Relaxed surfaces of Hf4S8In (P-3m1)

Miller indices refer to the conventional cell with roughly a = 7.2 Å, c = 7.8 Å. A slab's termination, or an adsorbate's site, needn't be the most stable one. Unless it was free, the lattice is the bulk crystal's, which may come from another functional.

A (0001) slab (16 Hf, 4 In and 32 S atoms), relaxed in r2SCAN:
52
Lattice="7.2381 0 0 0 12.5368 0 0 0 30.7408" pbc="T T F"
In 0 0.017 7.932
S 3.619 4.139 9.941
S 1.794 7.339 9.919
S 5.444 7.339 9.919
S 1.792 1.017 9.992
S 5.446 1.017 9.992
S 0 4.16 9.981
S 0 10.486 9.973
S 3.619 10.463 9.984
Hf 3.619 6.271 11.291
Hf 1.816 3.147 11.437
Hf 5.422 3.147 11.437
Hf 0 6.29 11.384
Hf 1.818 9.393 11.426
Hf 5.42 9.393 11.426
Hf 0 12.535 11.544
Hf 3.619 12.514 11.478
S 0 2.118 12.93
S 3.619 2.095 12.89
S 1.828 5.256 12.856
S 5.41 5.256 12.856
S 3.619 8.321 12.87
S 0 8.355 12.867
S 1.819 11.467 12.946
S 5.419 11.467 12.946
In 3.619 6.253 15.201
In 0 0.015 15.54
S 3.619 4.151 17.811
S 1.8 7.338 17.795
S 5.438 7.338 17.795
S 1.791 1.013 17.885
S 5.447 1.013 17.885
S 0 4.174 17.851
S 3.619 10.45 17.873
S 0 10.484 17.871
Hf 3.619 6.27 19.197
Hf 1.803 3.121 19.303
Hf 5.435 3.121 19.303
Hf 0 6.291 19.263
Hf 1.801 9.412 19.315
Hf 5.437 9.412 19.315
Hf 3.619 12.516 19.357
Hf 0 12.534 19.45
S 1.827 5.251 20.749
S 5.411 5.251 20.749
S 0 2.13 20.8
S 3.619 2.108 20.76
S 0 8.342 20.756
S 3.619 8.319 20.768
S 1.825 11.466 20.822
S 5.413 11.466 20.822
In 3.619 6.252 22.809

A (0001) slab (8 Hf, 2 In and 16 S atoms), relaxed in r2SCAN with the first 9 atoms held:
26
Lattice="7.2381 0 0 -3.6191 6.2684 0 0 0 28.279" pbc="T T F"
In 0 0 12.909
S 1.806 1.043 15.37
S 5.432 1.043 15.37
S 0 4.179 15.393
S 3.619 4.183 15.37
Hf 0 0 16.844
Hf 3.619 0 16.844
Hf -1.81 3.134 16.844
Hf 1.81 3.134 16.844
S 1.823 1.053 7.544
S 5.415 1.053 7.544
S 3.619 4.163 7.544
S 0 4.179 7.584
Hf 0 0 8.925
Hf 3.619 0.009 9.009
Hf 1.817 3.13 9.009
Hf 5.421 3.13 9.009
S 0 2.071 10.463
S 3.619 2.089 10.478
S -1.826 5.233 10.463
S 1.826 5.233 10.463
S 0 2.085 18.349
S 3.619 2.089 18.306
S -1.813 5.226 18.349
S 1.813 5.226 18.349
In 0 0 20.361
